Relaxed point defects in PtPbF6 (R-3)

Each is one defect in a periodic cell, named by the atoms that it adds and removes. Nearby atoms may have rearranged, and its site needn't be the most stable one. Unless it was free, the lattice is the bulk crystal's, which may come from another functional.

One interstitial H atom (F54HPb9Pt9, charge +1), loosely relaxed in r2SCAN+rVV10:
73
Lattice="3.5524 6.153 -7.0103 -7.1049 0 -7.0103 -3.5524 6.153 7.0103" pbc="T T T"
Pb -3.5 6.053 -10.507
F -3.126 4.698 -8.26
F -2.52 7.242 -8.259
F -5.021 6.481 -8.244
F -4.626 9.139 -8.153
F -5.648 3.747 -8.089
F -0.456 5.495 -8.061
Pt -3.543 6.142 -7.019
F -5.055 2.358 -5.88
F -2.556 3.144 -5.908
Pb -0.096 4.224 -5.855
F 0.446 6.796 -5.938
F -1.439 8.593 -5.931
F -6.036 9.254 -5.913
Pb -6.999 3.943 -5.813
F -4.556 5.024 -5.776
F 2.492 4.967 -5.777
F -2.064 5.81 -5.785
F -6.581 6.696 -5.823
F -3.953 7.587 -5.772
Pb -3.572 10.252 -5.835
F -7.568 1.397 -5.739
F -5.673 11.912 -5.743
Pt -3.566 2.035 -4.656
Pt 0.019 8.233 -4.687
Pt -6.993 8.16 -4.609
F -6.658 2.677 -3.603
F -8.557 4.478 -3.619
F -1.462 4.452 -3.579
F -6.044 5.2 -3.553
F 1.06 5.175 -3.565
F -3.077 8.825 -3.587
F -4.986 10.606 -3.586
F 0.443 2.615 -3.518
Pb -3.483 6.143 -3.545
F -1.015 7.102 -3.477
F -2.488 11.349 -3.51
F -4.584 0.941 -3.404
F -2.081 1.707 -3.437
F -3.982 3.485 -3.42
F -5.514 7.914 -3.412
F 1.471 7.864 -3.431
F -7.476 9.623 -3.41
F -0.41 9.648 -3.414
F -8.01 7.086 -3.346
Pt -7.12 4.105 -2.352
Pt -0.003 4.1 -2.328
Pt -3.551 10.226 -2.309
F -2.667 7.249 -1.34
Pb 0.176 8.173 -1.289
F -1.486 0.32 -1.229
Pb -3.625 2.134 -1.164
F -3.203 4.716 -1.244
F -5.174 6.42 -1.202
F -9.661 7.245 -1.187
F 0.398 10.845 -1.242
F -1.066 3.026 -1.091
F -5.68 3.731 -1.081
F -7.602 5.514 -1.089
F -0.449 5.588 -1.139
Pb -7.16 8.195 -1.125
F -4.628 9.127 -1.113
F -2.117 9.848 -1.041
Pt -3.664 6.187 -0.048
Pt -0.03 12.264 0.024
F -2.497 3.221 1.118
F -2.044 6.062 1.132
F -6.707 6.736 1.12
H -1.76 7.156 1.163
F -4.05 7.659 1.165
F -1.472 8.287 1.184
F -4.591 5.106 1.284
Pb -3.731 6.156 3.638

One interstitial H atom (F54HPb9Pt9, charge -1), loosely relaxed in r2SCAN+rVV10:
73
Lattice="3.5524 6.153 -7.0103 -7.1049 0 -7.0103 -3.5524 6.153 7.0103" pbc="T T T"
Pt -3.544 6.154 -13.983
Pb -3.608 6.123 -10.506
F -5.003 6.522 -8.259
F -3.112 4.721 -8.246
F -2.494 7.25 -8.22
F -0.454 5.502 -8.09
F -4.579 9.15 -8.093
F -5.59 3.846 -8.006
Pt -3.559 6.155 -7.002
F -5.042 2.316 -6.002
F -2.608 3.151 -5.979
F -6.656 6.77 -5.894
F 0.425 6.796 -5.911
F -1.474 8.59 -5.883
F -6.048 9.313 -5.897
Pb -0.074 3.939 -5.756
Pb -7.154 4.145 -5.792
F -4.622 5.076 -5.78
F -3.983 7.605 -5.766
Pb -3.469 10.216 -5.812
F -7.539 1.455 -5.743
F 2.52 5.076 -5.719
F -2.109 5.785 -5.743
F -5.635 11.952 -5.737
Pt -3.611 2.037 -4.725
Pt -7.076 8.217 -4.661
Pt 0.006 8.231 -4.66
F -4.202 3.552 -3.695
F -6.697 2.663 -3.552
F -1.343 4.407 -3.602
F -8.574 4.451 -3.551
F -3.101 8.808 -3.58
F -5.013 10.582 -3.555
F -4.635 0.95 -3.466
F -6.098 5.241 -3.541
F 1.077 5.244 -3.496
Pb -3.538 6.025 -3.457
F -2.542 11.355 -3.536
F -2.206 1.772 -3.371
F 0.617 2.684 -3.407
F -8.1 7.11 -3.416
F -1.017 7.107 -3.437
F -5.61 7.866 -3.428
F 1.478 7.868 -3.437
F -0.427 9.642 -3.384
F -7.498 9.668 -3.424
Pt -7.11 4.108 -2.312
Pt -3.553 10.22 -2.319
Pt 0.067 4.129 -2.248
F -2.969 4.171 -1.731
F -5.014 6.449 -1.283
F -2.499 7.221 -1.286
F -1.476 0.351 -1.194
Pb -3.544 1.832 -1.161
F -9.596 7.234 -1.2
Pb -7.038 8.068 -1.178
Pb -0.086 8.269 -1.173
F 0.435 10.825 -1.152
F -5.64 3.764 -1.069
F -7.543 5.55 -1.069
F -4.575 9.108 -1.075
F -2.076 9.879 -1.085
F -0.879 2.984 -0.984
F -0.469 5.564 -1.038
H -3.154 4.873 -0.845
Pt -3.559 6.196 0.043
F -2.519 3.193 1.117
F -6.637 6.709 1.12
F -1.446 8.572 1.112
F -4.598 5.143 1.361
F -2.101 5.924 1.355
F -4.082 7.871 1.653
Pb -3.575 6.319 3.401

One interstitial H atom (F54HPb9Pt9, atomic moments summing to 1 μB), loosely relaxed in r2SCAN+rVV10:
73
Lattice="3.5524 6.153 -7.0103 -7.1049 0 -7.0103 -3.5524 6.153 7.0103" pbc="T T T"
Pb -3.516 6.055 -10.514
F -3.133 4.711 -8.272
F -2.519 7.252 -8.256
F -5.034 6.497 -8.24
F -5.672 3.754 -8.072
F -0.447 5.509 -8.057
F -4.613 9.13 -8.133
Pt -3.547 6.149 -7.026
F -6.085 9.307 -5.992
F -5.051 2.365 -5.88
F -2.533 3.147 -5.9
F -6.539 6.757 -5.87
F 0.449 6.778 -5.914
F -1.458 8.553 -5.924
F -7.553 1.418 -5.766
Pb -6.955 4.015 -5.829
Pb -0.147 4.154 -5.833
F -4.572 5.022 -5.796
F 2.499 5.002 -5.77
F -2.055 5.798 -5.815
F -3.953 7.608 -5.789
Pb -3.488 10.218 -5.83
F -5.663 11.928 -5.748
Pt -3.562 2.034 -4.666
Pt -7 8.219 -4.666
Pt 0.009 8.221 -4.681
F -6.674 2.664 -3.591
F -8.593 4.44 -3.563
F -1.464 4.445 -3.587
F -6.092 5.162 -3.611
F -3.054 8.836 -3.568
F -4.984 10.631 -3.561
F 0.448 2.631 -3.522
F 1.049 5.193 -3.538
F -1.009 7.1 -3.452
F -5.475 8.028 -3.517
F -7.5 9.676 -3.473
F -2.499 11.363 -3.514
F -4.592 0.939 -3.431
F -2.086 1.705 -3.433
F -4.001 3.466 -3.427
Pb -3.589 6.194 -3.412
F 1.466 7.87 -3.43
F -0.431 9.645 -3.418
F -7.947 7.131 -3.347
Pt -7.128 4.091 -2.342
Pt -0.016 4.102 -2.318
Pt -3.541 10.243 -2.297
F -5.239 6.512 -1.529
F -3.245 4.677 -1.299
F -2.658 7.223 -1.316
Pb 0.102 8.191 -1.266
F -1.478 0.326 -1.235
Pb -3.565 2.165 -1.155
F -9.639 7.233 -1.21
Pb -7.051 8.058 -1.166
F 0.405 10.837 -1.239
F -1.082 3.006 -1.104
F -5.676 3.739 -1.072
F -7.607 5.498 -1.07
F -0.473 5.567 -1.109
F -4.599 9.147 -1.081
F -2.093 9.859 -1.051
Pt -3.703 6.136 -0.035
Pt -0.018 12.273 0.014
F -2.525 3.2 1.1
F -6.685 6.745 1.092
F -1.486 8.309 1.167
F -4.636 5.03 1.32
H -1.755 7.008 1.298
F -4.029 7.594 1.264
F -1.909 6.014 1.466
Pb -3.71 6.161 3.57
